Relaxed structures: amorphous SiO2/HfO2 with an oxide layer of 75% Ag and 25% Ac

Each slab has the added oxide between SiO2 below and HfO2 above. Learned potentials melted, quenched and relaxed it. DFT then relaxed only its middle, for up to 12 steps.

A slab (Ac2Ag6Hf24O102Si24), relaxed in r2SCAN:
158
Lattice="10.5 0 0 0 10.5 0 0 0 30" pbc="T T F"
O 8.5 3.417 5.473
O 6.526 1.433 5.992
Si 7.221 2.867 6.393
O 3.839 0.305 6.561
O 5.876 3.805 6.606
Si 9.366 3.855 6.863
Si 5.399 0.698 6.958
O 9.153 5.465 7.015
O 0.466 3.497 7.083
O 6.089 9.77 7.226
O 1.533 9.385 7.413
Si 2.679 0.043 7.709
O 8.234 2.994 7.745
O 3.312 3.668 7.706
O 7.688 7.738 7.803
O 1.906 1.447 7.941
Si 4.943 3.433 7.917
Si 1.785 3.06 8.008
O 5.182 1.82 8.148
Si 8.811 6.591 8.136
O 10.291 7.312 8.328
Si 6.584 8.789 8.393
Si 1.046 8.331 8.591
O 2.461 7.602 9.035
O 5.242 8.067 9.016
O 5.672 4.279 9.096
O 3.459 9.999 9.055
O 8.081 5.749 9.334
O 7.314 9.8 9.442
O 1.367 3.552 9.504
Si 3.756 8.474 9.587
O 0.505 9.265 9.806
Si 6.748 5.068 10.065
O 3.268 5.177 10.607
O 5.878 1.36 10.677
Si 6.881 0.081 10.828
O 3.418 2.52 10.807
Si 2.395 3.799 10.76
O 5.746 6.031 10.975
O 3.932 7.879 11.052
O 7.436 4.143 11.197
O 8.298 0.625 11.392
Si 4.188 6.274 11.37
Si 0.61 9.277 11.441
Si 4.719 2.01 11.639
O 0.5 0.381 11.847
O 6.128 9.604 11.901
O 1.471 3.935 12.046
O 1.751 8.424 12.179
O 9.649 8.965 12.194
Si 9.452 0.1 12.354
O 5.256 3.344 12.397
O 4.371 0.872 12.735
Si 6.798 3.81 12.658
O 3.603 6.417 12.905
O 7.562 2.481 13.191
Si 5.198 10.032 13.209
Si 2.872 7.865 13.269
O 10.117 3.091 13.62
Si 1.045 3.864 13.595
O 4.016 8.959 13.55
O 6.86 4.921 13.796
O 9.26 0.642 13.884
Si 8.85 2.249 14.123
O 0.767 5.375 14.11
O 2.191 3.19 14.474
Ag 8.479 6.082 14.54
O 6.15 10.261 14.467
O 2.03 7.611 14.652
Ag 5.767 6.401 15.006
Si 0.937 6.49 15.28
O 10.025 7.274 15.37
O 8.426 2.545 15.622
Ag 2.042 1.64 15.822
Ag 3.332 4.431 15.786
Ac 10.177 9.591 16.061
O 5.405 8.008 16.274
Hf 6.252 9.702 16.453
Ac 6.131 2.917 16.58
O 1.442 5.972 16.701
Ag 3.222 8.433 16.727
O 5.016 5.036 16.832
Ag 9.826 3.386 16.881
O 8.152 10.374 16.89
O 1.608 10.492 16.934
O 5.022 0.646 16.952
O 0.318 4.012 18.525
O 6.462 4.031 18.613
O 3.29 6.843 18.603
O 6.449 9.416 18.615
O 10.172 9.371 18.593
O 10.204 1.423 18.66
O 6.722 1.5 18.73
O 3.174 1.619 18.741
O 3.212 4.361 18.751
Hf 1.542 5.635 18.841
O 3.25 9.584 18.834
Hf 4.992 5.566 18.853
Hf 1.513 0.394 18.984
Hf 8.467 0.41 18.971
O 7.072 6.517 18.977
O 9.874 6.472 18.994
Hf 4.858 0.44 19.066
Si 8.465 6.052 19.705
Hf 10.313 3.004 20.187
Hf 3.252 8.18 20.231
Hf 6.675 2.973 20.259
Hf 3.181 3.053 20.259
O 1.456 7.155 20.28
Hf 6.651 8.27 20.273
Hf 10.251 8.256 20.265
O 8.501 2.008 20.406
O 5.008 7.128 20.357
O 1.444 1.885 20.5
O 4.943 1.904 20.509
O 8.486 4.611 20.496
O 8.412 9.727 20.605
O 1.455 4.481 20.697
O 4.972 4.457 20.671
O 1.379 9.668 20.663
O 5.002 9.666 20.73
O 8.461 7.237 20.848
O 3.208 8.591 22.345
O 6.708 8.595 22.349
O 3.206 3.339 22.353
O 6.703 3.343 22.356
O 10.209 3.347 22.352
O 10.207 8.596 22.353
O 3.209 0.618 22.547
O 6.71 0.622 22.542
O 10.209 0.623 22.539
O 3.207 5.865 22.541
O 6.709 5.87 22.543
O 10.206 5.874 22.55
Hf 1.454 4.754 22.835
Hf 4.957 4.75 22.834
Hf 8.458 4.757 22.837
Hf 1.458 10.005 22.831
Hf 4.959 10.004 22.831
Hf 8.459 10.006 22.831
Hf 3.208 2.088 23.938
Hf 6.709 2.088 23.937
Hf 10.209 2.09 23.933
Hf 3.209 7.338 23.928
Hf 6.709 7.341 23.932
Hf 10.209 7.344 23.938
O 1.454 3.382 24.31
O 4.954 3.383 24.314
O 8.46 3.382 24.307
O 1.46 8.634 24.304
O 4.957 8.633 24.303
O 8.457 8.635 24.305
O 1.457 0.94 24.36
O 4.961 0.941 24.359
O 8.459 0.94 24.359
O 1.46 6.192 24.361
O 4.958 6.192 24.355
O 8.456 6.193 24.366

A slab (Ac2Ag6Hf24O102Si24), relaxed in r2SCAN:
158
Lattice="10.5 0 0 0 10.5 0 0 0 29" pbc="T T F"
O 8.848 3.365 5.439
O 1.021 2.878 5.459
O 9.662 0.844 5.59
O 3.728 3.622 5.625
O 1.872 5.429 5.646
O 8.934 8.699 5.587
O 8.555 5.945 5.669
O 5.6 1.878 5.927
O 6.349 4.383 5.921
Si 10.038 2.383 5.979
Si 2.183 3.877 6.055
Si 7.954 4.515 6.185
O 3.03 7.819 6.273
Si 8.817 10.15 6.322
Si 5.149 3.364 6.373
Si 9.135 7.288 6.388
O 4.617 9.996 6.442
O 7.244 10.468 6.438
Si 1.817 6.752 6.601
O 0.26 7.228 6.566
Si 5.798 0.552 6.818
Si 4.233 8.568 7.108
O 5.679 7.827 7.303
O 10.024 2.492 7.607
O 2.139 3.711 7.676
O 8.223 7.359 7.747
O 8.171 4.303 7.801
O 9.385 9.998 7.823
O 4.959 3.397 8.001
O 2.187 6.271 8.113
O 5.723 0.973 8.4
Si 9.48 3.697 8.549
Si 6.803 7.678 8.472
O 3.749 8.803 8.622
O 1.15 9.013 8.62
O 0.044 4.913 8.652
Si 1.66 4.864 8.708
Si 10.202 9.527 9.104
Si 5.356 2.372 9.161
O 6.219 6.448 9.366
O 6.984 8.905 9.532
Si 2.502 9.266 9.469
O 2.709 0.339 9.557
O 9.335 3.081 9.991
O 4.082 2.401 10.136
O 6.586 2.906 10.074
O 9.438 8.422 10.089
O 10.401 0.245 10.203
O 2.128 4.56 10.224
Si 3.138 1.278 10.779
Si 7.972 8.635 10.834
O 2.408 8.551 10.913
Si 5.981 6.529 10.967
O 1.69 1.841 11.307
O 4.635 7.309 11.421
Si 9.489 3.44 11.539
Si 6.558 3.657 11.509
O 5.752 5.042 11.501
O 7.375 7.23 11.512
Si 0.358 0.904 11.624
Si 1.752 4.722 11.819
O 0.052 4.646 11.881
O 3.855 0.584 12.016
O 8.076 4.07 11.97
Si 3.136 7.574 11.992
O 7.992 9.736 11.982
O 2.088 6.309 12.094
O 9.824 2.034 12.229
Ag 5.945 10.469 12.488
O 5.894 2.71 12.604
Ag 0.236 8.394 12.788
O 0.787 10.475 12.851
O 2.339 3.811 12.96
Ag 9.251 6.031 13.357
O 3.141 8.131 13.489
Ac 2.769 1.496 14.004
Ag 8.29 8.884 14.109
Si 6.074 2.902 14.231
O 6.999 4.188 14.501
O 6.62 1.469 14.662
Ag 1.326 6.511 14.743
O 6.05 7.097 14.737
O 4.593 10.057 14.728
O 4.586 3.178 14.817
Hf 4.402 7.991 15.129
O 8.794 6.959 15.252
Ag 0.398 3.894 15.499
O 3.395 6.237 15.628
Hf 7.085 5.702 15.752
O 2.249 2.887 15.967
Hf 5.969 0.219 16.071
O 7.72 9.768 16.232
Hf 3.674 4.373 16.268
O 8.985 4.652 16.382
O 5.562 4.906 16.905
O 4.919 8.796 16.939
O 0.747 5.998 17.015
O 7.712 1.857 17.214
Hf 9.482 6.887 17.225
O 5.048 1.493 17.263
O 10.287 1.671 17.281
O 10.094 8.805 17.289
Hf 8.908 0.132 17.668
O 7.589 6.341 17.734
Hf 9.11 3.275 17.791
O 2.853 4.366 18.113
O 2.484 9.89 18.225
Ac 1.972 1.859 18.513
Hf 6.328 1.8 18.842
Hf 4.189 8.785 18.779
Hf 6.171 5.243 18.902
Hf 1.495 5.585 18.873
Hf 0.932 8.831 18.867
O 7.595 3.692 18.995
O 2.477 7.385 18.95
O 7.613 0.234 19.078
O 0.138 3.826 19.086
O 10.309 6.994 19.23
O 10.427 0.01 19.31
O 5.122 6.989 19.32
O 4.902 0.059 19.402
O 5.107 3.55 19.373
O 1.102 1.834 20.97
O 6.355 1.837 20.99
O 1.103 5.329 20.974
O 6.353 5.335 20.989
O 1.103 8.834 20.972
O 6.356 8.83 20.988
O 3.827 1.833 21.177
O 9.074 1.83 21.174
O 3.829 5.329 21.179
O 9.074 5.331 21.167
O 3.83 8.834 21.178
O 9.075 8.83 21.164
Hf 4.944 0.083 21.471
Hf 10.191 0.08 21.451
Hf 4.945 3.58 21.475
Hf 10.192 3.581 21.452
Hf 4.946 7.082 21.472
Hf 10.193 7.08 21.452
Hf 2.35 1.83 22.56
Hf 7.61 1.829 22.571
Hf 2.355 5.328 22.562
Hf 7.61 5.33 22.568
Hf 2.354 8.831 22.559
Hf 7.612 8.828 22.567
O 1.058 0.086 22.925
O 6.314 0.083 22.943
O 1.06 3.58 22.927
O 6.316 3.584 22.948
O 1.061 7.081 22.926
O 6.314 7.082 22.948
O 3.5 0.081 22.992
O 8.758 0.075 22.985
O 3.502 3.578 22.996
O 8.758 3.581 22.985
O 3.501 7.081 22.989
O 8.759 7.08 22.983

A slab (Ac2Ag6Hf24O102Si24), relaxed in r2SCAN:
158
Lattice="10.5 0 0 0 10.5 0 0 0 29" pbc="T T F"
O 0.058 4.29 5.221
O 0.013 8.662 5.213
O 9.067 2.102 5.329
O 8.322 10.027 5.291
O 1.52 6.485 5.463
O 8.272 7.332 5.486
O 6.614 1.457 5.61
O 2.605 4.09 5.586
O 2.578 8.879 5.552
O 8.034 4.657 5.683
Si 9.26 3.594 5.89
Si 1.286 8.006 5.941
Si 9.034 8.709 5.862
Si 8.101 0.973 5.965
Si 1.323 4.971 5.96
O 4.821 10.1 5.976
O 4.25 2.17 6.07
O 4.728 7.453 6.107
O 4.949 4.838 6.408
Si 3.943 8.838 6.403
Si 5.319 1.043 6.466
Si 3.852 3.66 6.498
Si 8.076 6.075 6.49
Si 5.199 6.271 7.113
O 6.773 6.34 7.374
O 9.481 3.463 7.507
O 9.126 8.83 7.487
O 8.233 0.871 7.588
O 1.112 4.947 7.588
O 9.29 6.03 7.571
O 1.049 8.034 7.553
O 3.565 8.89 7.982
O 5.707 0.946 8.056
O 3.523 3.583 8.058
Si 10.117 4.784 8.211
Si 10.39 8.672 8.489
O 4.507 6.543 8.56
Si 7.152 0.854 8.807
O 1.491 1.993 8.835
O 0.265 10.164 9.087
Si 3.911 7.881 9.172
Si 2.712 3.014 9.322
O 7.225 2.203 9.719
O 9.96 4.557 9.778
O 10.088 7.78 9.815
O 7.389 10.095 9.802
Si 0.803 0.954 9.881
O 2.588 7.696 10.06
O 5.141 8.367 10.086
O 2.145 4.224 10.262
O 3.668 2.25 10.376
O 10.148 1.912 10.562
Si 9.869 3.465 10.966
O 1.868 0.561 11.055
O 4.545 0.086 11.242
Si 7.176 2.449 11.322
Si 7.661 9.978 11.41
Si 3.345 1.137 11.512
Si 9.979 7.957 11.452
Si 4.963 9.075 11.505
O 8.408 3.503 11.671
Si 2.371 7.65 11.668
O 9.067 9.296 11.724
Si 1.911 4.539 11.841
O 7.604 0.983 12.007
O 0.986 8.407 12.011
O 5.888 2.882 12.092
O 0.359 4.032 12.138
O 2.165 6.112 12.072
O 9.416 6.7 12.23
O 6.451 9.136 12.162
O 3.752 8.307 12.29
O 2.786 3.842 12.971
O 3.396 1.353 13.108
Ag 4.667 5.118 13.545
Ac 8.789 5.335 14.078
Ac 6.015 1.647 14.209
Ag 2.209 9.584 14.393
O 6.716 4.222 14.454
Hf 2.625 2.568 14.676
O 2.696 7.544 14.667
Ag 8.484 9.468 14.849
O 8.248 1.068 14.886
Ag 1.827 5.642 14.912
O 8.079 7.386 15.029
O 4.302 3.161 15.396
O 2.33 0.85 15.592
O 1.208 3.722 15.633
O 5.161 6.226 15.829
O 5.483 8.849 16.217
Hf 3.819 7.723 16.261
Hf 5.767 4.3 16.403
O 6.66 2.439 16.531
O 0.009 1.512 16.624
Hf 6.845 7.389 16.554
Hf 8.521 1.574 16.799
O 7.351 5.39 17.048
O 2.578 6.301 17.209
O 0.096 8.876 17.193
Hf 1.32 0.192 17.346
O 2.855 9.177 17.549
Hf 0.651 3.432 17.603
O 10.33 5.61 17.564
O 8.205 10.43 17.77
O 9.213 3.293 17.893
Hf 0.904 7.236 17.992
O 4.539 4.207 18.051
O 1.918 1.906 18.213
O 7.993 7.629 18.184
O 4.718 7.322 18.412
Ag 4.042 1.848 18.544
Ag 6.744 2.373 18.762
Hf 3.463 5.627 18.932
Hf 8.57 5.679 18.853
Hf 4.273 9.206 19.05
Hf 9.179 9.239 18.986
O 5.502 0.208 19.128
O 1.773 4.34 19.195
O 0.426 10.329 19.248
O 6.984 4.448 19.523
O 10.102 7.411 19.522
O 2.142 7.094 19.683
O 7.866 1.413 20.405
O 9.961 5.114 20.55
O 2.97 9.77 20.484
O 10.482 2.059 20.59
O 7.873 6.372 20.72
O 4.457 5.586 20.836
O 8.045 9.203 20.775
O 5.361 8.961 20.917
Hf 1.25 0.41 21.117
Hf 0.964 3.755 21.081
Hf 5.948 4.068 21.102
Hf 6.39 0.306 21.184
O 5.253 2.146 21.257
Hf 0.856 7.017 21.339
O 0.398 8.986 21.453
O 2.277 2.306 21.608
Hf 6.528 7.49 21.864
Hf 8.948 1.991 22.027
O 7.581 3.486 22.149
O 1.892 5.212 22.087
Hf 8.736 5.299 22.244
Hf 3.736 9.126 22.32
O 2.439 7.54 22.546
Hf 9.121 9.27 22.486
O 10.268 0.542 22.637
O 6.458 5.562 22.551
O 7.77 0.448 22.693
Hf 3.863 1.897 22.69
O 10.044 3.68 22.67
Hf 3.746 5.799 22.651
O 9.819 6.959 22.73
O 2.541 0.189 22.85
O 5.054 0.207 22.81
O 4.825 7.512 23.084
O 4.194 3.847 23.165
O 7.587 8.248 23.257

A slab (Ac2Ag6Hf24O102Si24), relaxed in r2SCAN:
158
Lattice="10.5 0 0 0 10.5 0 0 0 29" pbc="T T F"
O 4.976 3.59 5.405
O 7.311 4.863 5.456
O 5.118 6.359 5.465
O 6.064 8.851 5.517
O 5.819 0.955 5.606
O 8.28 0.032 5.738
O 8.697 2.614 5.711
O 0.345 1.408 5.784
O 3.318 1.573 5.883
Si 5.746 4.946 5.921
O 3.46 8.271 6.12
Si 6.719 10.214 6.142
Si 4.845 2.131 6.157
O 9.864 5.05 6.214
Si 5.002 7.804 6.195
Si 9.296 1.217 6.287
Si 8.514 4.124 6.269
Si 1.825 1.175 6.461
O 1.703 10.051 6.467
O 1.164 7.209 6.672
Si 2.095 8.552 6.947
Si 0.31 5.913 7.246
O 5.679 4.941 7.554
O 1.847 2.175 7.749
O 5.481 2.404 7.667
O 7.958 3.794 7.765
O 5.318 7.782 7.795
O 6.62 9.999 7.779
O 9.252 0.925 7.917
O 1.253 4.799 7.978
Si 6.4 3.652 8.238
O 9.771 6.56 8.271
O 2.117 8.838 8.545
Si 1.799 3.466 8.728
Si 5.643 9.071 8.728
O 8.858 8.914 8.946
O 4.357 10.012 9.046
Si 9.039 0.033 9.223
O 3.173 3.786 9.535
Si 9.315 7.474 9.512
Si 2.942 9.556 9.738
O 6.559 3.691 9.805
O 0.871 2.761 9.949
O 10.372 0.238 10.108
O 7.865 0.807 10.062
O 2.405 0.518 10.165
O 6.22 8.704 10.176
O 8.124 6.659 10.272
Si 1.038 1.258 10.589
O 10.429 7.812 10.633
O 2.671 5.908 10.853
O 2.942 8.494 10.957
Si 3.263 4.407 11.065
Si 6.329 3.81 11.366
O 4.834 4.335 11.56
Si 7.668 1.052 11.651
Si 6.173 8.944 11.782
O 6.633 2.301 11.944
Si 7.819 6.458 11.853
Si 2.726 7.164 11.902
O 7.331 4.905 12.091
O 1.009 1.163 12.226
O 2.529 3.604 12.236
O 7.228 10.106 12.2
Si 10.366 7.897 12.262
O 6.659 7.482 12.363
O 9.007 1.38 12.47
O 4.845 9.384 12.531
O 9.164 6.856 12.675
O 1.299 7.344 12.729
O 10.135 9.413 12.82
O 3.778 6.758 13.013
Si 10.261 0.526 13.067
Ag 4.647 0.838 13.306
Ag 0.852 3.955 13.359
Ag 3.725 4.441 14.152
O 10.426 0.935 14.626
Ag 6.741 4.19 14.615
O 9.761 4.08 14.724
Ac 4.869 8.022 14.732
O 4.47 2.159 14.953
O 2.567 9.086 15.048
O 7.565 2.089 15.104
O 7.109 8.639 15.306
O 9.951 7.605 15.391
O 5.261 5.503 15.564
Hf 9.451 2.476 15.723
Ac 2.507 0.961 15.914
Ag 0.713 5.189 15.916
Hf 1.169 8.223 16.046
Hf 5.996 1.494 16.138
O 4.963 10.272 16.405
Hf 8.316 7.83 16.466
O 0.729 2.46 16.698
O 1.772 6.659 17.117
O 0.951 9.801 17.163
O 7.545 6.17 17.34
O 4.943 7.573 17.282
O 5.638 3.091 17.363
Hf 5.566 5.706 17.483
O 7.283 0.859 17.687
O 9.023 3.15 17.746
O 8.871 8.962 17.979
Hf 4.712 9.34 18.232
O 3.239 0.292 18.283
O 2.554 2.888 18.347
Hf 0.582 3.006 18.612
O 3.802 5.25 18.597
Hf 7.366 2.705 18.913
Hf 4.33 3.192 19.003
Hf 1.633 9.91 19.029
Ag 8.782 6.268 19.137
Hf 2.243 6.512 19.067
O 3.152 8.356 19.054
Hf 7.899 10.123 19.212
O 6.14 4.485 19.373
O 0.854 4.918 19.402
O 6.28 8.853 19.354
O 0.673 1.199 19.465
O 5.612 1.597 19.5
O 0.753 8.124 19.516
O 8.301 1.392 19.953
O 4.434 3.081 21.102
O 9.685 3.077 21.101
O 4.437 6.574 21.097
O 9.684 6.579 21.097
O 4.434 10.091 21.094
O 9.683 10.089 21.093
O 1.71 3.079 21.3
O 6.96 3.076 21.291
O 1.707 6.576 21.294
O 6.958 6.572 21.297
O 1.707 10.081 21.29
O 6.957 10.076 21.294
Hf 0.591 1.329 21.585
Hf 5.841 1.327 21.583
Hf 0.593 4.826 21.588
Hf 5.842 4.823 21.588
Hf 0.595 8.329 21.581
Hf 5.847 8.325 21.584
Hf 3.178 3.078 22.688
Hf 8.425 3.074 22.683
Hf 3.179 6.576 22.679
Hf 8.43 6.573 22.682
Hf 3.178 10.081 22.678
Hf 8.43 10.078 22.679
O 4.471 8.33 23.049
O 9.721 8.33 23.05
O 2.026 1.326 23.112
O 4.467 1.329 23.056
O 7.274 1.327 23.108
O 9.716 1.326 23.058
O 2.029 4.83 23.114
O 4.469 4.828 23.06
O 7.277 4.822 23.113
O 9.717 4.828 23.056
O 2.032 8.329 23.102
O 7.282 8.324 23.109

A slab (Ac2Ag6Hf24O102Si24), relaxed in r2SCAN:
158
Lattice="10.5 0 0 0 10.5 0 0 0 30" pbc="T T F"
O 4.485 0.013 5.389
O 4.401 7.62 5.451
O 4.502 2.638 5.935
O 2.312 8.982 6.029
Si 3.951 9.093 5.987
O 3.802 5.15 6.131
Si 5.057 1.201 6.386
O 6.688 1.162 6.551
Si 4.222 6.594 6.732
O 2.048 3.235 6.763
Si 3.596 3.694 6.779
O 0.42 6.954 7.166
Si 1.615 8.083 7.238
O 8.996 0.065 7.438
O 10.227 4.294 7.388
O 5.656 6.439 7.474
O 4.698 9.013 7.451
O 2.917 7.122 7.647
O 8.428 6.353 7.664
Si 7.608 0.792 7.867
O 4.47 0.941 7.903
Si 0.862 3.185 7.863
Si 9.959 5.845 7.905
O 0.477 1.61 8.046
O 0.916 9.347 8.039
Si 10.395 0.1 8.3
O 4.059 3.789 8.327
Si 6.963 6.134 8.367
Si 5.059 10.08 8.599
O 8.03 2.126 8.738
O 6.933 4.547 8.657
O 6.671 10.283 8.766
O 1.39 3.783 9.29
O 10.227 5.822 9.513
Si 7.186 3.236 9.582
Si 4.185 2.977 9.739
O 6.756 6.955 9.807
O 9.973 10.495 9.844
O 5.747 2.551 9.916
O 3.226 1.692 9.953
O 4.364 9.794 9.996
Si 0.867 4.947 10.301
Si 3.378 0.32 10.816
O 1.943 6.034 10.782
O 1.91 10.149 10.835
O 7.978 3.558 10.952
O 3.828 3.91 11.011
O 4.361 6.986 11.102
Si 0.367 10.436 11.193
Si 5.952 6.75 11.253
O 0.253 4.124 11.525
Ag 9.183 7.384 11.459
O 6.194 5.231 11.731
O 0.24 1.427 11.867
Si 2.981 6.63 11.902
O 10.224 9.269 12.089
O 4.047 0.585 12.236
Si 7.601 4.538 12.239
O 6.506 7.747 12.439
Ag 6.217 0.16 12.463
Si 0.561 2.883 12.496
Si 3.478 3.859 12.582
O 8.669 5.628 12.634
O 2.361 7.809 12.762
O 2.147 2.959 12.856
O 3.267 5.414 12.986
Ag 8.875 0.113 13.233
O 7.174 3.561 13.48
O 4.534 3.288 13.63
Ag 2.644 0.391 13.769
O 10.148 3.044 13.81
Si 6.919 7.768 14.071
Ac 0.348 7.834 14.29
O 8.419 8.266 14.271
Si 5.945 2.988 14.362
Ag 3.852 8.494 14.431
O 6.069 1.383 14.473
O 0.886 10.303 14.608
O 5.988 9.028 14.688
O 0.953 5.138 14.842
O 6.498 6.454 14.948
Si 10.466 3.916 15.17
O 8.744 0.668 15.297
Hf 6.979 0.075 15.744
O 5.867 3.718 15.822
O 9.136 4.461 15.946
O 2.248 7.714 15.934
Hf 0.088 0.595 16.205
O 0.577 2.769 16.207
Ac 2.906 5.093 16.345
Hf 7.283 5.238 16.506
O 10.276 9.058 16.787
Ag 5.578 7.774 16.991
O 6.617 1.448 17.158
O 8.089 6.774 17.441
O 1.745 0.179 17.465
O 7.569 9.551 17.46
O 3.57 2.715 17.687
O 0.946 4.984 17.687
Hf 2.157 8.606 17.653
O 9.519 1.522 17.767
O 5.386 5.276 17.817
O 4.129 9.255 17.892
Hf 5.523 3.015 18.026
O 7.695 3.889 17.951
Hf 9.742 3.685 18.106
Hf 9.097 8.281 18.199
O 3.014 6.754 18.284
Hf 7.859 0.819 18.724
Hf 2.063 1.63 18.829
O 0.577 7.85 18.929
Hf 1.393 6.005 19.401
O 5.773 1.061 19.458
O 0.74 2.997 19.546
O 9.87 5.216 19.58
O 2.938 4.671 19.747
Hf 4.654 5.741 19.725
Hf 4.935 9.579 19.695
O 8.782 9.71 19.688
O 8.496 2.269 19.89
O 5.359 3.66 19.904
O 0.857 0.543 20.225
O 5.656 7.775 20.178
O 3.187 1.995 20.396
O 3.217 9.876 20.444
O 8.49 7.255 20.666
O 2.718 7.041 20.87
Hf 10.019 1.931 21.08
Hf 4.998 1.942 21.343
Hf 2.265 3.641 21.383
Hf 9.573 5.542 21.53
Hf 9.487 8.938 21.525
O 5.549 5.7 21.558
O 5.707 10.404 21.627
O 1.163 5.274 21.771
Hf 2.066 0.183 22.006
O 9.215 0.44 22.149
O 9.256 3.608 22.053
Hf 6.929 7.226 22.088
O 1.314 2.111 22.179
O 6.736 2.315 22.344
O 3.948 3.735 22.28
O 0.781 9.238 22.31
O 10.194 7.149 22.558
Hf 1.786 7.307 22.561
O 7.871 8.906 22.705
O 3.783 0.926 22.83
O 7.992 5.648 22.794
Hf 4.822 9.491 23.244
Hf 7.504 0.564 23.264
Hf 4.59 5.448 23.303
O 2.902 9.04 23.262
O 5.388 7.519 23.414
Hf 7.628 3.691 23.479
O 2.836 6.18 23.806
O 5.974 4.45 24.278
O 8.227 2.035 24.383
O 6.062 10.372 24.434

A slab (Ac2Ag6Hf24O102Si24), relaxed in r2SCAN:
158
Lattice="10.5 0 0 0 10.5 0 0 0 29" pbc="T T F"
O 0.985 2.749 5.305
O 1.237 5.369 5.432
O 4.037 5.784 5.503
O 2.121 0.061 5.679
O 10.129 0.573 5.68
O 2.299 7.861 5.657
O 9.185 4.072 5.888
Si 1.067 1.28 6.014
Si 0.334 4.105 6.002
O 6.572 4.59 5.991
Si 2.515 6.272 5.98
O 8.583 8.67 5.984
O 7.373 2.01 6.067
O 6.233 7.219 6.051
Si 5.492 5.781 6.317
Si 7.741 3.559 6.519
O 6.373 9.893 6.524
Si 1.964 9.177 6.554
Si 9.562 9.841 6.593
Si 7.108 8.425 6.683
Si 7.122 0.737 7.082
O 0.416 9.106 7.104
O 8.574 0.166 7.609
O 1.441 1.63 7.583
O 0.587 4.054 7.603
O 2.531 6.176 7.598
O 5.068 5.57 7.877
O 2.905 9.26 7.88
O 3.155 3.699 8.148
O 7.752 3.458 8.174
O 7.347 8.009 8.243
O 6.284 1.317 8.339
Si 1.657 3.068 8.32
Si 3.575 5.255 8.432
Si 7.29 2.373 9.28
Si 2.559 9.026 9.432
O 0.11 0.406 9.723
O 1.033 8.528 9.727
O 0.978 2.875 9.809
Si 7.701 7.94 9.809
O 8.755 2.094 9.97
O 3.567 5.394 10.031
O 3.485 7.904 10.09
O 8.953 8.923 10.117
O 2.77 10.489 10.103
O 8.147 6.439 10.173
Si 10.306 1.855 10.35
Si 10.405 9.471 10.407
Ag 10.385 6.22 10.522
O 6.426 2.804 10.574
O 6.46 8.605 10.621
Si 3.26 6.613 11.07
O 4.275 1.729 11.43
Si 3.42 0.385 11.509
O 1.765 6.415 11.618
Si 5.846 1.927 11.817
O 6.584 0.446 11.853
Si 5.964 9.431 11.921
O 10.485 1.742 11.982
O 0.156 9.623 12.013
O 4.35 9.655 11.959
Ag 8.22 5.988 12.182
O 4.306 6.708 12.297
O 2.284 0.565 12.657
Si 0.626 0.474 12.812
O 5.928 2.675 13.239
O 6.167 8.418 13.175
Ag 1.194 6.332 13.598
Si 4.949 7.403 13.636
O 8.451 5.664 14.194
O 0.474 0.399 14.389
O 5.704 6.131 14.373
O 5.244 0.462 14.499
O 3.86 8.073 14.614
Si 5.641 1.994 14.734
Ag 2.335 3.453 14.934
Ag 9.073 1.319 15.147
Si 7.138 6.089 15.121
Ac 3.092 10.489 15.222
O 7.043 2.239 15.549
O 4.292 2.604 15.519
O 0.499 6.378 15.523
O 0.307 3.439 15.7
Ag 3.155 6.021 15.663
O 7.452 7.515 15.802
Hf 9.601 5.023 15.854
O 7.419 4.878 16.18
Hf 7.162 3.168 17.397
Ac 0.507 8.052 17.407
O 2.766 9.385 17.379
O 9.767 1.21 17.468
O 2.323 1.48 17.515
O 5.448 4.164 17.535
O 9.197 6.356 17.538
O 9.208 3.794 17.598
O 2.301 4.064 17.553
O 5.602 6.735 17.739
O 5.705 1.665 17.766
Hf 0.574 2.764 17.781
O 2.576 6.76 17.757
Hf 7.426 7.773 17.782
Hf 3.943 2.871 17.936
O 5.982 9.232 18.061
Hf 4.133 8.09 18.247
O 8.786 9.153 18.177
Hf 2.316 0.174 19.175
Hf 5.712 0.339 19.239
Hf 9.459 0.26 19.165
Hf 2.203 5.394 19.222
Hf 5.666 5.355 19.241
O 0.493 4.184 19.297
O 7.385 4.199 19.262
Hf 9.237 5.254 19.255
O 0.674 9.582 19.254
O 3.943 4.228 19.509
O 7.581 1.141 19.618
O 0.626 1.593 19.647
O 3.986 1.576 19.633
O 0.494 6.674 19.629
O 7.532 6.766 19.623
O 3.997 9.545 19.628
O 4.046 6.773 19.782
O 2.28 0.344 21.345
O 5.789 0.348 21.343
O 9.29 0.347 21.338
O 2.277 5.596 21.347
O 5.787 5.601 21.343
O 9.284 5.6 21.349
O 2.282 2.868 21.545
O 5.785 2.872 21.535
O 9.283 2.875 21.537
O 2.292 8.121 21.542
O 5.792 8.124 21.533
O 9.295 8.122 21.541
Hf 0.531 1.754 21.828
Hf 4.035 1.757 21.83
Hf 7.536 1.756 21.824
Hf 0.541 7.005 21.835
Hf 4.041 7.008 21.828
Hf 7.541 7.007 21.829
Hf 2.283 4.339 22.93
Hf 5.786 4.341 22.924
Hf 9.284 4.34 22.93
Hf 2.293 9.59 22.93
Hf 5.794 9.589 22.925
Hf 9.294 9.593 22.926
O 0.536 0.379 23.3
O 4.038 0.381 23.298
O 7.545 0.381 23.294
O 0.535 5.629 23.307
O 4.034 5.631 23.296
O 7.532 5.633 23.302
O 0.529 3.188 23.357
O 4.037 3.192 23.355
O 7.533 3.19 23.353
O 0.546 8.437 23.362
O 4.048 8.44 23.357
O 7.541 8.44 23.355
